Relaxed structures from a DFT study of gaseous Ni(allyl); name: (allyl)nickel

They can include metastable forms and fragments. An ion may have rearranged or come apart. Learned potentials proposed many of the starting structures.

The neutral form of Ni(allyl) (3 C, 5 H and 1 Ni atoms, doublet), relaxed in ωB97X-D3(BJ):
9
pbc="F F F"
Ni 0.855 0.89 -1.001
C 0.966 -0.083 0.802
C -0.352 0.205 0.366
C -0.868 -0.219 -0.885
H 1.419 -1.037 0.535
H 1.308 0.346 1.737
H -0.908 0.969 0.909
H -1.858 0.112 -1.175
H -0.563 -1.183 -1.288

The cation of Ni(allyl) (3 C, 5 H and 1 Ni atoms, charge +1, singlet), relaxed in ωB97X-D3(BJ):
9
pbc="F F F"
Ni 0.827 0.825 -0.95
C 0.897 -0.112 0.776
C -0.434 0.202 0.454
C -0.829 -0.225 -0.826
H 1.324 -1.066 0.467
H 1.399 0.401 1.591
H -0.987 0.964 0.995
H -1.713 0.196 -1.295
H -0.485 -1.185 -1.212

The anion of Ni(allyl) (3 C, 5 H and 1 Ni atoms, charge -1, triplet), relaxed in ωB97X-D3(BJ):
9
pbc="F F F"
Ni 0.74 -1.451 -0.309
C 0.605 0.588 -0.943
C 0.164 0.343 0.374
C -0.885 -0.529 0.734
H -0.091 0.52 -1.776
H 1.466 1.23 -1.099
H 0.813 0.689 1.181
H -1.716 -0.699 0.053
H -1.097 -0.692 1.786
